Relaxed structures: Sr0.5Ca0.5SnO3/SrZrO3 on NdScO3(001)

Each layer is strained to the substrate's lattice, and an alloy is one ordered cell. In a superlattice, the layers' middles were held while the interfaces relaxed.

A superlattice of the two layers (Ca6O72Sn11Sr18Zr13), relaxed in r2SCAN:
120
Lattice="5.683 0 0 0 5.683 0 0 0 49.1206" pbc="T T T"
O 4.059 1.173 0.225
O 4.55 3.992 0.337
O 0.42 0.23 1.991
Ca 5.659 2.606 2.013
O 2.342 2.888 2.007
Sr 2.882 5.501 1.981
O 4.523 4.009 3.578
O 4.029 1.198 3.688
Sn 0.001 0.001 3.988
Sn 2.842 2.849 3.997
O 1.656 4.497 4.293
O 1.156 1.683 4.392
Sr 2.805 0.207 5.988
O 3.377 2.792 5.99
Ca 0.05 3.074 5.99
O 5.256 5.441 5.988
O 1.163 1.675 7.581
O 1.653 4.488 7.687
Sn 0 0 7.986
Sn 2.841 2.841 7.986
O 4.03 1.195 8.285
O 4.52 4.008 8.391
O 0.426 0.243 9.982
Ca 5.634 2.611 9.982
O 2.307 2.891 9.982
Sr 2.877 5.48 9.982
O 4.52 4.008 11.574
O 4.03 1.195 11.68
Sn 0 0 11.979
Sn 2.841 2.841 11.979
O 1.653 4.488 12.278
O 1.163 1.675 12.384
Sr 2.806 0.203 13.975
O 3.376 2.792 13.975
Ca 0.049 3.072 13.975
O 5.257 5.44 13.975
O 1.161 1.673 15.572
O 1.654 4.486 15.677
Sn 2.841 2.838 15.977
Sn 0 5.679 15.977
O 4.029 1.189 16.277
O 4.521 4.003 16.381
O 0.426 0.235 17.978
Ca 5.634 2.603 17.973
O 2.309 2.886 17.978
Sr 2.879 5.472 17.981
O 4.529 3.989 19.574
O 4.029 1.18 19.682
Sn 2.842 2.829 19.979
Sn 0 5.672 19.979
O 1.657 4.479 20.287
O 1.165 1.664 20.391
Ca 0.018 3.061 21.947
Sr 2.808 0.189 21.995
O 3.343 2.793 21.979
O 5.292 5.456 21.981
O 1.103 1.754 23.64
O 1.708 4.57 23.809
Zr 5.68 0.019 24.04
Zr 2.838 2.856 24.035
O 3.968 1.149 24.33
O 4.526 4.013 24.362
O 0.372 0.133 26.125
Sr 5.653 2.692 26.125
O 2.469 2.906 26.125
Sr 2.873 5.513 26.135
O 3.983 1.148 27.949
O 4.532 3.999 27.923
Zr 0.002 0.01 28.22
Zr 2.838 2.843 28.219
O 1.14 1.707 28.519
O 1.697 4.546 28.494
Sr 2.819 0.165 30.311
O 3.201 2.762 30.313
Sr 0.021 3.01 30.317
O 5.325 5.594 30.312
O 1.14 1.701 32.126
O 1.701 4.543 32.126
Zr 0 0 32.407
Zr 2.841 2.841 32.407
O 3.982 1.14 32.688
O 4.543 3.982 32.688
O 0.36 0.088 34.496
Sr 5.661 2.677 34.496
O 2.481 2.93 34.496
Sr 2.863 5.518 34.496
O 3.982 1.14 36.304
O 4.543 3.982 36.304
Zr 0 0 36.586
Zr 2.841 2.841 36.586
O 1.14 1.701 36.867
O 1.701 4.543 36.867
Sr 2.82 0.165 38.675
O 3.202 2.753 38.675
Sr 0.022 3.006 38.675
O 5.323 5.595 38.675
O 1.14 1.698 40.48
O 1.7 4.54 40.484
Zr 2.841 2.839 40.762
Zr 5.682 5.681 40.765
O 3.981 1.137 41.043
O 4.542 3.979 41.046
O 2.478 2.919 42.849
O 0.358 0.09 42.857
Sr 5.662 2.672 42.851
Sr 2.861 5.516 42.854
O 4.538 3.98 44.644
O 3.982 1.136 44.666
Zr 2.841 2.839 44.935
Zr 5.679 5.674 44.945
O 1.145 1.689 45.233
O 1.698 4.536 45.205
Sr 2.804 0.162 47.017
O 3.21 2.779 47.018
Sr 0.025 2.99 47.042
O 5.308 5.56 47.035
O 1.202 1.608 48.76
O 1.657 4.495 48.797
Zr 2.843 2.824 49.09
Sn 0.007 5.661 49.085
